Relaxed surfaces of LuFe4P2 (P42/mnm)

Miller indices refer to the conventional cell with roughly a = 7.2 Å, c = 3.6 Å. A slab's termination, or an adsorbate's site, needn't be the most stable one. Unless it was free, the lattice is the bulk crystal's, which may come from another functional.

A (110) slab (24 Fe, 6 Lu and 12 P atoms, net moment 61.3 μB), relaxed in r2SCAN with the first 14 atoms held:
42
Lattice="3.5693 0 0 0 10.281 0 0 0 29.3499" pbc="T T F"
Fe 0 2.958 12.761
Fe 0 7.323 12.761
Fe 1.785 1.312 13.632
P 0 5.141 13.633
Fe 1.785 8.969 13.632
P 0 0 14.405
Fe 1.785 3.829 14.407
Fe 1.785 6.452 14.407
Fe 0 2.183 15.278
Fe 0 8.098 15.278
Lu 1.785 0 16.589
P 1.785 2.956 16.589
Lu 0 5.141 16.589
P 1.785 7.325 16.589
Fe 0 2.264 7.827
Fe 0 8.017 7.827
P 0 0 8.38
Fe 1.785 3.779 8.601
Fe 1.785 6.502 8.601
P 0 5.141 9.194
Fe 1.785 1.281 9.257
Fe 1.785 9 9.257
Fe 0 2.967 10.179
Fe 0 7.314 10.179
Lu 0 0 11.439
P 1.785 2.176 11.443
P 1.785 8.105 11.443
Lu 1.785 5.141 11.47
Fe 0 2.18 17.898
Fe 0 8.101 17.898
P 0 0 18.775
Fe 1.785 3.809 18.77
Fe 1.785 6.472 18.77
P 0 5.141 19.52
Fe 1.785 1.317 19.56
Fe 1.785 8.964 19.56
Fe 0 2.954 20.498
Fe 0 7.327 20.498
Lu 1.785 5.141 21.536
Lu 0 0 21.6
P 1.785 2.208 21.836
P 1.785 8.073 21.836
